Relaxed point defects in CuGaSi2O6 (C2/c)

Each is one defect in a periodic cell, named by the atoms that it adds and removes. Nearby atoms may have rearranged, and its site needn't be the most stable one. Unless it was free, the lattice is the bulk crystal's, which may come from another functional.

Cu in place of one O atom (Cu9Ga8O47Si16, charge -1), loosely relaxed in r2SCAN:
80
Lattice="-9.6139 0 0.0299 -1.8231 8.7081 4.9749 1.8231 8.7081 -4.9749" pbc="T T T"
O -4.389 8.55 -4.713
O -6.895 9.294 -4.223
Si -1.446 9.462 -3.755
Cu -3.526 6.788 -3.745
Ga -8.22 7.866 -3.716
Si -5.346 9.387 -3.671
O -0.102 6.724 -3.508
O -4.855 10.873 -3.417
O 0.081 9.396 -3.158
O -2.427 8.791 -2.655
O -0.482 4.541 -2.257
O -5.354 8.574 -2.253
O -0.506 12.993 -2.303
O -6.071 6.08 -1.906
O -3.015 12.404 -1.796
O -2.94 3.796 -1.739
O -7.846 8.011 -1.732
O -7.769 10.929 -1.672
O -3.032 6.577 -1.5
Ga -4.281 5.152 -1.277
Cu 0.412 6.313 -1.267
Ga -4.267 13.932 -1.267
Si -7.163 3.516 -1.174
Si -1.405 3.721 -1.182
Si -6.284 7.573 -1.24
Si -2.416 8.026 -1.222
Ga -9.12 9.571 -1.202
Si -1.487 12.289 -1.207
Si -7.232 12.415 -1.195
Cu -9.155 15.021 -1.193
O -5.735 15.121 -1.057
O -0.939 10.816 -0.88
O -0.815 2.266 -0.833
Cu -6.035 10.127 -0.778
O -5.659 12.324 -0.703
O -5.647 3.764 -0.578
O -0.868 8.065 -0.647
O -8.174 4.308 -0.157
O -3.289 8.871 -0.133
O -8.126 13.02 -0.022
O -1.388 4.563 0.213
O -1.456 13.134 0.184
Cu -5.378 8.466 0.583
O -3.92 5.031 0.717
Cu -5.607 6.288 0.666
O -8.693 9.452 0.716
O -3.948 13.815 0.67
O -8.789 15.225 0.778
O -3.806 2.23 0.86
O -8.677 6.625 0.879
O -3.674 11.175 1.138
Si -8.147 5.157 1.241
Cu -9.805 11.227 1.213
Ga -5.231 12.226 1.239
Si -2.409 13.931 1.222
Cu -10.034 2.418 1.251
Ga -5.27 3.364 1.333
Si -2.405 5.195 1.319
Ga -10.041 7.889 1.302
Si -7.112 9.674 1.284
Si -3.173 9.685 1.281
Si -8.081 13.916 1.461
O -1.875 6.665 1.71
O -6.417 13.698 1.71
O -6.593 4.974 1.794
O -1.654 9.495 1.841
O -6.669 11.107 1.943
O -4.19 8.816 2.267
O -9.067 12.814 2.269
O -9.111 4.523 2.374
O -7.147 8.741 2.675
O -9.62 8.049 3.192
O -4.68 6.465 3.373
Si -8.071 7.915 3.714
Si -4.184 7.943 3.674
O -9.404 10.696 3.673
Ga -10.917 9.591 3.803
Cu -6.079 10.707 3.818
O -2.668 8.175 4.26
O -5.158 8.66 4.776

Cu in place of one O atom (Cu9Ga8O47Si16, charge -3), loosely relaxed in r2SCAN:
80
Lattice="-9.6139 0 0.0299 -1.8231 8.7081 4.9749 1.8231 8.7081 -4.9749" pbc="T T T"
O -6.934 9.149 -4.243
Ga -8.21 7.737 -3.751
Si -1.309 9.468 -3.769
Cu -3.542 6.812 -3.668
Si -5.424 9.472 -3.504
O -0.09 6.566 -3.406
O 0.167 9.194 -3.175
O -2.364 8.771 -2.732
O -7.309 4.455 -2.507
O -5.318 8.131 -2.481
O -0.552 4.231 -2.275
O -0.624 13.12 -2.226
O -3.008 3.655 -1.772
O -7.79 7.929 -1.775
Cu -4.307 10.699 -1.802
O -2.944 6.483 -1.644
O -7.782 10.809 -1.646
O -3.081 12.397 -1.585
Ga -4.337 5.173 -1.293
Cu 0.456 6.328 -1.274
Si -2.373 7.948 -1.317
Ga -9.125 9.548 -1.26
Cu -8.74 14.904 -1.254
Si -1.495 3.539 -1.154
Si -6.262 7.788 -1.205
Si -7.299 12.256 -1.164
Si -1.527 12.27 -1.162
Ga -4.425 13.902 -1.158
Si -7.244 3.636 -0.998
O -5.523 3.651 -1.025
O -0.946 10.79 -0.93
O -0.962 2.073 -0.783
O -5.701 6.384 -0.674
O -0.842 8.013 -0.724
O -5.729 15.318 -0.666
O -5.752 12.411 -0.616
O -8.171 4.905 -0.342
O -3.331 8.736 -0.269
O -6.214 8.777 0.091
O -8.267 12.618 0.096
O -6.258 0.294 0.175
O -1.418 4.416 0.231
O -1.401 13.039 0.279
O -3.912 4.936 0.636
O -8.721 9.366 0.663
O -3.949 13.698 0.736
O -8.734 15.111 0.774
O -3.79 10.991 0.925
Ga -4.972 3.228 0.977
O -3.337 2.328 1.056
Cu -9.339 2.662 1.085
O -8.79 6.651 1.186
Si -7.178 9.434 1.22
Si -3.295 9.506 1.172
Si -2.429 5.142 1.295
Cu -5.404 6.44 1.327
Ga -0.531 7.871 1.26
Cu -9.955 11.172 1.338
Ga -5.24 12.159 1.258
Si -8.182 13.695 1.312
Si -2.412 13.775 1.311
Cu -7.125 2.982 1.386
Si -8.383 5.07 1.352
O -2.007 6.665 1.508
O -6.598 10.875 1.581
O -1.771 9.366 1.784
O -6.594 13.714 1.768
O -6.881 5.11 2.051
O -4.274 8.775 2.244
O -7.166 8.64 2.658
O -9.389 4.788 2.753
O -4.861 6.499 3.341
O -9.671 8.134 3.251
O -9.7 10.932 3.366
Si -4.231 7.945 3.64
Cu -6.43 10.564 3.747
Si -8.132 8.031 3.835
Ga -10.965 9.567 3.815
O -2.713 7.983 4.229
O -5.17 8.788 4.705

Cu in place of one Ga atom (Cu9Ga7O48Si16, charge -2), loosely relaxed in r2SCAN:
80
Lattice="-9.6139 0 0.0299 -1.8231 8.7081 4.9749 1.8231 8.7081 -4.9749" pbc="T T T"
O -6.878 9.33 -4.259
Cu -3.442 6.748 -3.718
Ga 1.366 7.848 -3.736
Si -5.339 9.445 -3.699
Si -1.541 9.447 -3.744
O 0.004 6.539 -3.264
O -0.003 9.33 -3.182
O -4.82 10.894 -3.211
O -2.547 8.916 -2.594
O -7.321 4.52 -2.537
O -5.261 8.467 -2.397
O -0.49 12.775 -2.44
O -2.965 3.759 -1.823
O -7.758 8.093 -1.832
O -7.782 10.922 -1.789
O -2.984 12.416 -1.817
O -2.973 6.534 -1.701
Ga 0.431 9.553 -1.258
Si -7.264 12.353 -1.273
Cu 0.469 15.121 -1.291
Si -7.253 3.562 -1.219
Si -1.445 3.644 -1.184
Ga -4.34 5.234 -1.237
Cu 0.44 6.413 -1.201
Si -6.247 7.946 -1.213
Si -2.382 7.982 -1.249
Cu -4.399 10.715 -1.239
Si -1.456 12.267 -1.239
Ga -4.369 13.944 -1.221
O -5.713 6.495 -0.761
O -0.833 8.095 -0.833
O -0.989 10.798 -0.847
O -5.73 15.249 -0.756
O -0.925 2.211 -0.674
O -5.725 3.707 -0.641
O -5.743 12.47 -0.635
O -3.33 8.541 -0.053
O -8.23 12.849 -0.064
O -3.439 17.191 -0.081
O -8.218 4.059 -0.013
O -6.155 0.227 0.115
O -1.438 4.658 0.094
O -6.14 8.897 0.104
O -1.388 13.216 0.085
O -8.574 9.625 0.542
O -3.952 4.924 0.649
O -8.336 6.57 0.659
O -3.969 10.911 0.723
O -3.885 13.703 0.669
O -3.885 2.19 0.756
O -8.712 15.243 0.798
Cu -0.456 2.376 1.242
Si -8.083 5.113 1.224
Cu -0.457 7.299 1.24
Si -7.147 9.502 1.245
Cu -0.454 10.783 1.24
Ga -5.266 3.467 1.259
Si -2.45 5.115 1.294
Cu -5.265 6.706 1.257
Si -3.378 9.503 1.26
Ga -5.266 12.218 1.259
Si -8.189 13.796 1.258
Si -2.343 13.797 1.259
O -6.56 10.908 1.791
O -6.647 13.702 1.847
O -6.58 4.924 1.868
O -2.195 6.576 1.852
O -1.954 9.627 1.966
O -9.095 4.664 2.427
O -4.383 8.886 2.394
O -7.195 8.531 2.553
O -2.301 12.858 2.587
O -4.814 6.493 3.279
O -9.695 8.097 3.341
O -9.546 10.805 3.352
Si -4.277 7.947 3.718
Si -8.144 7.987 3.756
Ga -10.96 9.553 3.768
Cu -6.135 10.715 3.753
O -2.767 8.095 4.34

Cu in place of one Ga atom (Cu9Ga7O48Si16, charge -1, atomic moments summing to 1 μB), relaxed in r2SCAN:
80
Lattice="-9.6139 0 0.0299 -1.8231 8.7081 4.9749 1.8231 8.7081 -4.9749" pbc="T T T"
O -6.878 9.328 -4.284
Cu -3.441 6.732 -3.718
Ga 1.365 7.842 -3.734
Si -5.339 9.441 -3.711
Si -1.543 9.442 -3.729
O 0.006 6.534 -3.239
O -0.005 9.328 -3.156
O -4.819 10.885 -3.215
O -2.53 8.933 -2.55
O -7.324 4.539 -2.528
O -5.269 8.453 -2.416
O -0.484 12.75 -2.447
O -2.965 3.752 -1.827
O -7.765 8.081 -1.826
O -7.779 10.909 -1.776
O -2.982 12.407 -1.825
O -2.979 6.529 -1.709
Ga 0.452 9.57 -1.261
Si -7.265 12.346 -1.259
Cu -9.136 15.123 -1.258
Si -7.252 3.564 -1.221
Si -1.442 3.636 -1.202
Ga -4.34 5.228 -1.232
Cu 0.428 6.417 -1.203
Si -6.243 7.944 -1.218
Si -2.407 7.969 -1.231
Cu -4.399 10.715 -1.237
Si -1.455 12.272 -1.241
Ga -4.367 13.936 -1.231
O -0.855 8.061 -0.754
O -0.964 10.817 -0.777
O -5.726 15.239 -0.753
O -0.927 2.2 -0.686
O -5.717 6.495 -0.749
O -5.724 3.698 -0.638
O -5.742 12.461 -0.634
O -8.236 12.836 -0.051
O -3.435 17.165 -0.051
O -8.222 4.039 -0.012
O -3.358 8.511 -0.032
O -6.176 0.229 0.083
O -1.409 4.656 0.072
O -6.149 8.91 0.089
O -1.383 13.245 0.069
O -8.601 9.58 0.575
O -3.929 4.933 0.652
O -8.465 6.538 0.671
O -3.956 10.911 0.729
O -3.883 13.704 0.659
O -3.887 2.178 0.753
O -8.713 15.241 0.776
Cu -0.456 2.37 1.242
Si -8.117 5.097 1.229
Cu -0.457 7.717 1.241
Si -7.141 9.498 1.245
Cu -0.456 10.87 1.242
Ga -5.265 3.461 1.255
Si -2.413 5.098 1.284
Cu -5.263 6.694 1.256
Si -3.387 9.498 1.265
Ga -5.265 12.216 1.257
Si -8.184 13.799 1.261
Si -2.346 13.799 1.252
O -2.065 6.538 1.841
O -6.573 10.91 1.784
O -6.601 4.933 1.86
O -1.927 9.581 1.936
O -6.647 13.704 1.854
O -9.121 4.659 2.443
O -4.379 8.906 2.419
O -7.17 8.508 2.54
O -2.294 12.839 2.567
O -4.81 6.493 3.263
O -9.674 8.06 3.265
O -9.566 10.818 3.288
Si -4.285 7.943 3.728
Si -8.121 7.97 3.741
Ga -10.981 9.568 3.771
Cu -6.131 10.714 3.75
O -2.763 8.08 4.337

Cu in place of one Si atom (Cu9Ga8O48Si15, charge -3), loosely relaxed in r2SCAN:
80
Lattice="-9.6139 0 0.0299 -1.8231 8.7081 4.9749 1.8231 8.7081 -4.9749" pbc="T T T"
O -7.019 9.283 -4.352
Cu -4.631 9.68 -4.272
Ga -8.217 7.948 -3.727
Si -1.427 9.655 -3.669
Cu -7.11 10.978 -3.581
O -0.126 6.742 -3.419
Cu -4.207 6.986 -3.298
O 0.083 9.433 -3.1
O -2.398 8.869 -2.627
O -0.572 4.485 -2.246
O -0.513 13.057 -2.231
O -5.193 8.517 -2.13
O -3.057 3.75 -1.771
O -7.831 7.967 -1.767
Cu -5.062 10.423 -1.755
O -3.018 12.503 -1.709
O -2.951 6.508 -1.526
Si -2.428 7.999 -1.259
O -7.689 10.703 -1.311
Si -7.173 3.626 -1.218
Si -1.51 3.603 -1.225
Ga -4.335 5.187 -1.23
Cu -9.089 6.246 -1.209
Si -6.275 7.818 -1.217
Ga 0.441 9.543 -1.221
Si -7.171 12.204 -1.196
Ga -4.368 13.881 -1.194
Cu 0.338 15.085 -1.247
O -1.023 2.11 -1.087
Si -1.499 12.348 -1.138
O -5.864 6.282 -0.934
O -5.581 3.644 -0.771
O -0.881 8.063 -0.671
O -0.915 10.898 -0.743
O -5.619 12.272 -0.659
O -8.148 12.978 -0.174
O -8.088 4.43 -0.15
O -3.335 8.729 -0.135
O -5.931 16.752 0.121
O -1.449 4.381 0.205
O -1.467 13.227 0.235
O -6.277 8.534 0.269
O -3.933 5.103 0.733
O -8.755 9.311 0.73
O -4.01 13.757 0.722
O -8.76 15.246 0.802
O -8.736 6.558 0.955
O -3.756 11.034 1.061
O -3.653 2.481 1.182
Ga -0.493 7.859 1.249
Si -8.144 13.831 1.212
Ga -5.18 3.604 1.304
Si -2.384 5.104 1.298
Cu -5.22 6.857 1.288
Si -7.208 9.406 1.268
Si -3.307 9.529 1.27
Cu -10.082 11.105 1.311
Ga -5.236 12.165 1.288
Si -2.48 13.968 1.282
O -6.691 2.611 1.448
Si -8.043 5.166 1.356
O -1.866 6.583 1.632
O -6.644 10.871 1.575
O -6.446 5.146 1.758
O -1.783 9.326 1.845
O -6.595 13.702 1.768
O -9.005 4.121 2.244
O -4.332 8.723 2.267
O -9.08 13.151 2.337
O -7.163 8.566 2.666
O -9.666 8.049 3.166
O -9.637 10.916 3.322
O -7.876 6.074 3.488
O -4.969 6.606 3.598
Si -8.147 7.655 3.623
Si -4.323 8.049 3.761
Ga -10.997 9.602 3.808
Cu -6.677 10.423 3.926
O -2.788 8.029 4.257
O -5.164 9.029 4.766

Ga in place of one O atom (Cu8Ga9O47Si16, charge +1), loosely relaxed in r2SCAN:
80
Lattice="-9.6139 0 0.0299 -1.8231 8.7081 4.9749 1.8231 8.7081 -4.9749" pbc="T T T"
O -4.798 8.839 -4.831
Cu -7.663 10.136 -3.858
Cu -3.226 6.738 -3.662
Si -1.505 9.534 -3.691
Si -5.515 9.655 -3.514
Ga 1.089 7.655 -3.394
O -4.585 10.926 -3.17
O 0.044 9.351 -3.103
O -0.16 6.344 -3.022
O -7.258 4.755 -2.591
O -2.481 8.955 -2.53
O -0.474 12.936 -2.417
O -5.296 8.633 -2.231
O -3.07 3.653 -1.824
O -2.97 12.499 -1.84
O -2.917 6.501 -1.714
O -7.837 8.083 -1.637
O -7.807 10.873 -1.364
Si -7.145 3.709 -1.341
Ga -4.338 5.273 -1.253
Si -1.461 12.325 -1.272
Ga -4.351 13.886 -1.253
Cu 0.116 14.755 -1.299
Si -1.555 3.555 -1.204
Si -2.44 7.968 -1.231
Cu -4.265 10.737 -1.198
Si -7.277 12.365 -1.228
Cu 0.291 6.177 -1.149
Si -6.268 7.974 -1.119
Ga -9.161 9.583 -1.126
O -5.747 6.49 -0.779
O -0.949 10.874 -0.834
O -1.036 2.132 -0.667
O -5.632 3.729 -0.716
O -0.904 8.102 -0.659
O -5.741 12.542 -0.677
O -5.43 15.351 -0.608
O -1.104 16.195 -0.338
O -8.21 13.328 -0.228
O -8.153 4.038 -0.124
O -1.408 4.611 0.012
O -3.453 8.395 -0.037
O -3.411 17.275 -0.031
O -1.373 13.262 0.084
O -6.203 8.791 0.298
O -3.899 5.036 0.641
O -8.685 6.436 0.689
O -3.89 13.566 0.661
O -3.757 2.304 0.843
O -8.725 9.254 0.78
O -4.016 10.81 0.766
O -8.603 15.567 1.005
Cu -9.919 11.188 1.073
Ga -5.204 3.548 1.222
Si -8.159 5.002 1.194
Si -2.364 5.15 1.2
Ga -9.987 7.764 1.232
Si -3.358 9.412 1.224
Ga -5.299 12.199 1.211
Si -8.071 14.024 1.248
Cu -5.349 6.739 1.251
Si -7.206 9.583 1.298
Si -2.398 13.634 1.293
O -6.838 11.127 1.448
O -1.764 9.471 1.614
O -1.842 6.606 1.666
O -6.642 4.975 1.816
O -6.569 13.808 1.813
O -9.159 4.39 2.301
O -2.351 12.581 2.532
O -4.09 8.897 2.581
O -7.031 8.951 2.829
O -9.27 7.578 3.035
O -9.463 11.017 3.002
O -4.888 6.516 3.179
Ga -1.418 10.09 3.377
Si -4.293 7.863 3.81
Si -7.9 7.99 3.822
Cu -6.183 10.65 3.783
Ga -10.511 8.163 4.508

Ga in place of one O atom (Cu8Ga9O47Si16, charge +3), loosely relaxed in r2SCAN:
80
Lattice="-9.6139 0 0.0299 -1.8231 8.7081 4.9749 1.8231 8.7081 -4.9749" pbc="T T T"
O -4.424 8.298 -4.668
O -6.869 9.081 -4.211
O -6.585 6.666 -3.72
Cu -3.36 6.74 -3.695
Si -5.677 8.053 -3.688
Si -1.618 9.473 -3.675
Ga 1.088 7.926 -3.595
O -0.021 6.495 -3.202
O -0.06 9.409 -3.092
O -2.573 8.982 -2.456
O -0.464 12.837 -2.46
O -5.355 8.534 -2.181
Cu -4.505 10.798 -1.967
O -2.975 3.617 -1.81
O -3 12.38 -1.835
O -2.932 6.519 -1.667
O -7.882 8.116 -1.689
O -7.863 10.987 -1.674
Si -1.449 12.301 -1.264
Si -7.188 12.426 -1.331
Ga -4.293 13.914 -1.288
Cu 0.384 14.944 -1.252
Si -1.436 3.555 -1.244
Si -7.183 3.714 -1.206
Ga -4.288 5.259 -1.226
Cu 0.347 6.259 -1.171
Si -2.453 7.977 -1.163
Ga 0.418 9.626 -1.156
O -5.764 15.091 -1.241
O -7.745 2.198 -0.951
Si -6.375 7.927 -1.011
O -0.976 10.854 -0.786
O -5.648 12.392 -0.762
O -5.631 3.778 -0.702
O -5.776 6.468 -0.706
O -0.861 2.15 -0.614
O -0.885 8.052 -0.635
O -8.11 4.708 -0.29
O -8.13 13.309 -0.288
O -1.333 4.587 0.023
O -3.402 8.482 0.047
O -1.388 13.316 0.021
O -3.421 17.142 0.035
O -6.282 8.864 0.294
O -3.825 5.032 0.646
O -3.92 13.777 0.649
O -3.933 2.209 0.79
O -8.809 9.51 0.781
O -3.848 10.953 0.769
Ga -7.704 2.148 1.107
O -8.486 6.867 1.084
Ga -5.112 3.653 1.191
Si -2.285 5.142 1.223
Si -8.022 5.351 1.249
Ga -5.199 12.155 1.197
Si -2.376 13.775 1.235
Cu -0.544 2.447 1.325
Cu -5.168 6.79 1.271
Ga -10.075 7.913 1.299
Si -3.353 9.535 1.287
Si -7.264 9.645 1.321
Cu -0.504 11.208 1.283
Si -8.002 13.748 1.265
O -6.792 11.16 1.471
O -1.79 6.594 1.697
O -6.5 4.972 1.75
O -6.488 13.738 1.828
O -1.784 9.492 1.877
O -9.04 4.507 2.213
O -9.058 12.907 2.196
O -4.27 9.025 2.549
O -2.283 12.731 2.499
O -7.185 8.964 2.829
O -4.773 6.528 3.234
O -9.672 8.124 3.233
Si -8.093 7.88 3.647
Cu -6.165 10.627 3.74
Si -4.273 7.955 3.777
Ga -1.414 9.502 3.766
O -2.723 7.961 4.396

Ga in place of one O atom (Cu8Ga9O47Si16, charge -1), loosely relaxed in r2SCAN:
80
Lattice="-9.6139 0 0.0299 -1.8231 8.7081 4.9749 1.8231 8.7081 -4.9749" pbc="T T T"
O -6.893 9.185 -4.397
Si -5.309 8.828 -3.905
Ga 1.25 7.82 -3.717
Si -1.336 9.778 -3.72
Cu -7.105 10.956 -3.58
O -0.124 6.598 -3.176
O 0.147 9.374 -3.155
Ga -4.575 10.77 -3.027
O -2.414 9.041 -2.694
O -7.306 4.592 -2.599
O -5.38 7.957 -2.517
O -0.469 4.166 -2.315
O -0.364 13.252 -2.242
O -3.003 3.794 -1.766
O -7.838 8.019 -1.776
O -2.939 6.602 -1.712
O -2.832 12.652 -1.719
Si -2.427 8.085 -1.362
O -7.665 10.77 -1.375
Ga -4.326 5.284 -1.295
Cu 0.216 15.129 -1.292
Si -1.483 3.55 -1.189
Si -7.157 3.717 -1.227
Cu 0.425 6.252 -1.192
Si -6.328 7.782 -1.208
Ga -9.135 9.605 -1.223
Si -7.178 12.281 -1.179
Si -1.333 12.461 -1.173
Ga -4.281 13.788 -1.239
O -1.009 2.052 -0.903
O -5.549 3.721 -0.885
Cu -5.026 10.335 -0.901
O -0.805 10.99 -0.797
O -5.801 6.373 -0.661
O -0.909 8.206 -0.749
O -5.673 12.538 -0.556
Cu -5.749 1.61 -0.307
O -3.418 0.408 -0.215
O -3.409 8.704 -0.216
O -8.187 13.022 -0.162
O -8.009 4.337 -0.015
O -1.331 4.462 0.148
O -6.233 8.802 0.112
O -6.331 16.408 0.105
O -1.332 13.292 0.237
O -3.835 5.15 0.649
O -8.747 9.323 0.694
O -8.756 6.559 0.781
O -3.917 13.693 0.771
O -8.816 15.296 0.759
O -3.977 10.921 0.968
Ga -0.493 7.901 1.119
Cu -5.014 15.355 1.137
O -3.301 2.64 1.196
Ga -4.971 3.661 1.173
Si -2.291 5.179 1.22
Si -3.38 9.469 1.226
Si -8.171 13.896 1.21
Cu -5.137 6.824 1.33
Si -7.217 9.501 1.259
Cu -10.016 11.146 1.288
Si -2.382 13.825 1.346
Si -8.004 5.261 1.446
Ga -5.319 12.213 1.378
O -1.89 6.707 1.468
O -6.75 10.988 1.519
O -6.372 5.112 1.774
O -1.848 9.424 1.78
O -6.624 13.817 1.774
O -8.953 4.083 2.224
O -4.349 8.603 2.236
O -7.217 8.674 2.694
O -7.977 6.114 3.122
O -9.751 8.125 3.068
O -9.57 10.945 3.326
Si -8.245 7.648 3.451
Ga -1.389 9.643 3.66
O -5.155 6.691 3.769
Si -4.412 8.09 3.802
O -2.869 8.036 4.328

Ga in place of one O atom (Cu8Ga9O47Si16, charge -3), loosely relaxed in r2SCAN:
80
Lattice="-9.6139 0 0.0299 -1.8231 8.7081 4.9749 1.8231 8.7081 -4.9749" pbc="T T T"
O -6.922 8.969 -4.365
Ga 1.383 7.69 -3.797
Si -1.384 9.517 -3.787
Cu -3.537 6.745 -3.653
Si -5.434 9.361 -3.708
O -0.08 6.57 -3.312
O 0.114 9.265 -3.217
O -2.396 8.697 -2.801
O -5.29 8.187 -2.524
O -0.528 4.245 -2.22
O -0.55 13.162 -2.199
O -7.802 7.978 -1.833
O -3.017 3.666 -1.724
O -7.857 10.863 -1.713
O -2.975 6.475 -1.575
Cu -4.364 10.638 -1.646
O -3.011 12.5 -1.614
Si -6.271 7.82 -1.278
Si -2.401 7.952 -1.343
Ga 0.436 9.58 -1.296
Si -7.148 12.289 -1.34
O -2.934 15.158 -1.268
Ga -4.38 5.137 -1.21
Cu -8.996 6.264 -1.238
Cu -8.667 14.904 -1.196
Si -1.498 3.548 -1.128
Si -1.473 12.342 -1.137
Ga -4.381 13.942 -1.142
Si -7.214 3.513 -1.011
O -0.97 10.835 -0.913
O -0.95 2.077 -0.767
O -5.539 3.596 -0.844
O -5.757 6.395 -0.771
O -0.884 8.093 -0.745
O -5.682 12.496 -0.561
O -5.74 15.289 -0.637
O -8.106 4.729 -0.255
O -3.366 8.827 -0.346
O -6.216 8.833 0.015
O -8.142 12.664 -0.034
O -6.193 0.257 0.058
O -1.446 4.394 0.265
O -1.377 13.056 0.329
O -8.724 9.401 0.631
O -3.964 4.993 0.738
O -3.932 13.676 0.808
O -8.762 15.034 0.826
O -8.781 6.682 0.927
O -3.555 2.355 1.109
O -3.845 10.943 1.07
Cu -9.734 2.355 1.204
Ga -0.535 7.86 1.202
Si -7.183 9.442 1.183
Si -3.333 9.455 1.165
Ga -5.131 3.379 1.291
Si -2.432 5.163 1.311
Cu -5.276 6.789 1.271
Cu -10.005 11.155 1.312
Ga -5.257 12.194 1.3
Si -8.154 13.61 1.283
Si -8.18 5.224 1.383
Si -2.403 13.785 1.358
Ga -7.387 2.851 1.543
O -2.009 6.688 1.455
O -6.614 10.868 1.621
O -1.815 9.332 1.776
O -6.599 13.674 1.843
O -6.711 5.585 2.029
O -4.295 8.524 2.139
O -9.078 13.014 2.448
O -7.14 8.537 2.551
O -9.29 4.91 2.655
O -9.638 8.073 3.156
O -9.713 10.848 3.341
Si -4.237 7.932 3.677
Si -8.095 7.973 3.747
Ga -1.379 9.507 3.733
Cu -6.3 10.58 3.747
O -2.716 8.02 4.212
O -5.156 8.932 4.625

Ga in place of one O atom (Cu8Ga9O47Si16, charge +2, atomic moments summing to 0.8 μB), loosely relaxed in r2SCAN:
80
Lattice="-9.6139 0 0.0299 -1.8231 8.7081 4.9749 1.8231 8.7081 -4.9749" pbc="T T T"
O -4.42 8.309 -4.677
O -6.9 9.067 -4.246
O -6.588 6.703 -3.702
Cu -3.358 6.708 -3.72
Si -5.688 8.098 -3.717
Si -1.52 9.484 -3.737
Ga 1.13 7.916 -3.62
O -0.017 6.518 -3.229
O 0.011 9.402 -3.116
O -2.518 8.978 -2.532
Cu -4.245 10.35 -2.548
O -0.478 12.919 -2.365
O -5.334 8.533 -2.195
O -3.022 3.665 -1.794
O -3.004 12.397 -1.789
O -7.855 8.131 -1.682
O -2.934 6.532 -1.639
O -7.879 11.029 -1.575
Si -7.208 12.469 -1.283
Ga -4.299 13.832 -1.274
Cu 0.335 14.949 -1.255
Si -1.492 3.509 -1.234
Si -7.219 3.742 -1.202
Ga -4.294 5.244 -1.197
Cu 0.316 6.272 -1.16
Si -2.419 7.991 -1.194
Si -1.477 12.29 -1.229
O -5.697 15.113 -1.186
Ga -9.163 9.651 -1.138
O -7.774 2.226 -1.037
Si -6.352 7.951 -1.003
O -1.002 10.815 -0.837
O -0.955 2.053 -0.741
O -5.664 3.798 -0.706
O -5.758 6.497 -0.678
O -0.852 8.037 -0.666
O -5.685 12.454 -0.696
O -8.14 4.752 -0.276
O -8.163 13.349 -0.247
O -3.373 8.622 -0.058
O -3.367 17.156 -0.019
O -1.375 4.433 0.121
O -1.388 13.21 0.124
O -6.268 8.913 0.282
O -3.872 4.995 0.679
O -3.918 13.771 0.687
O -3.75 2.246 0.751
O -8.806 9.522 0.78
O -3.789 11.014 0.964
Ga -7.866 2.28 1.141
O -8.456 6.906 1.129
Ga -5.194 3.515 1.217
Si -2.336 5.121 1.247
Ga -5.211 12.167 1.207
Cu -0.578 2.537 1.308
Si -8.048 5.366 1.28
Cu -5.203 6.718 1.303
Ga -0.464 7.909 1.267
Si -3.324 9.539 1.282
Si -7.259 9.662 1.324
Cu -0.473 11.213 1.264
Si -8.017 13.791 1.295
Si -2.385 13.778 1.279
O -6.798 11.174 1.518
O -1.813 6.594 1.611
O -6.544 4.956 1.768
O -1.75 9.447 1.849
O -6.508 13.775 1.855
O -9.089 12.981 2.218
O -9.092 4.631 2.305
O -4.248 8.882 2.459
O -2.307 12.821 2.602
O -7.182 8.972 2.827
O -9.658 8.107 3.234
O -4.751 6.45 3.271
Si -8.075 7.873 3.643
Si -4.238 7.89 3.743
Ga -1.391 9.524 3.747
Cu -6.24 10.636 3.783
O -2.692 7.903 4.359

Ga in place of one O atom (Cu8Ga9O47Si16, charge -2, atomic moments summing to 0.7 μB), loosely relaxed in r2SCAN:
80
Lattice="-9.6139 0 0.0299 -1.8231 8.7081 4.9749 1.8231 8.7081 -4.9749" pbc="T T T"
O -6.903 9.034 -4.401
Si -5.308 8.925 -3.852
Ga 1.318 7.793 -3.751
Si -1.34 9.656 -3.707
O -0.106 6.606 -3.259
Ga -5.038 11.047 -3.278
O 0.167 9.318 -3.165
O -2.369 8.829 -2.726
O -5.35 8.067 -2.453
O -0.513 4.22 -2.285
O -0.414 13.196 -2.218
O -3.012 3.714 -1.763
O -7.834 7.963 -1.763
O -2.878 12.599 -1.682
O -2.93 6.496 -1.606
O -7.692 10.77 -1.521
Ga -4.362 5.22 -1.26
Si -2.405 7.984 -1.335
Ga -4.328 13.84 -1.254
Cu 0.32 15.092 -1.285
Si -1.497 3.566 -1.162
Si -7.203 3.736 -1.206
Cu -9.06 6.21 -1.168
Si -6.311 7.808 -1.179
Ga -9.112 9.58 -1.238
Cu -4.362 10.656 -1.164
Si -7.184 12.258 -1.24
Si -1.364 12.396 -1.153
O -5.589 3.737 -0.949
O -0.928 2.112 -0.778
O -0.854 10.91 -0.825
O -5.771 6.389 -0.667
O -0.887 8.12 -0.722
O -5.685 12.515 -0.588
Cu -5.738 1.674 -0.322
O -3.383 8.708 -0.239
O -8.073 4.547 -0.097
O -8.19 12.903 -0.139
O -6.258 8.779 0.148
O -1.376 4.478 0.177
O -6.299 16.503 0.178
O -1.36 13.188 0.273
O -3.872 5.064 0.705
O -8.753 9.382 0.689
O -8.791 15.209 0.718
O -3.936 13.717 0.765
O -8.71 6.696 0.901
O -3.919 10.948 0.915
Cu -9.208 2.388 1.178
Ga -0.508 7.924 1.158
Si -3.378 9.471 1.202
Si -8.158 13.819 1.2
Cu -5.044 15.345 1.156
O -3.311 2.52 1.252
Ga -4.948 3.507 1.277
Si -2.333 5.17 1.27
Cu -5.165 6.811 1.325
Si -7.214 9.507 1.262
Cu -10.02 11.153 1.297
Ga -5.325 12.192 1.345
Si -2.396 13.831 1.34
Si -8.032 5.336 1.465
O -1.903 6.688 1.546
O -6.735 10.987 1.528
O -6.424 5.161 1.783
O -1.863 9.418 1.801
O -6.612 13.795 1.767
O -4.365 8.658 2.223
O -9.078 4.309 2.272
O -9.155 13.28 2.359
O -7.22 8.732 2.728
O -9.726 8.156 3.091
O -7.894 6.175 3.269
O -9.657 10.991 3.322
Si -8.219 7.709 3.524
O -5.014 6.624 3.673
Ga -1.377 9.608 3.699
Si -4.366 8.065 3.761
O -2.826 8.05 4.266
O -5.214 9.031 4.756
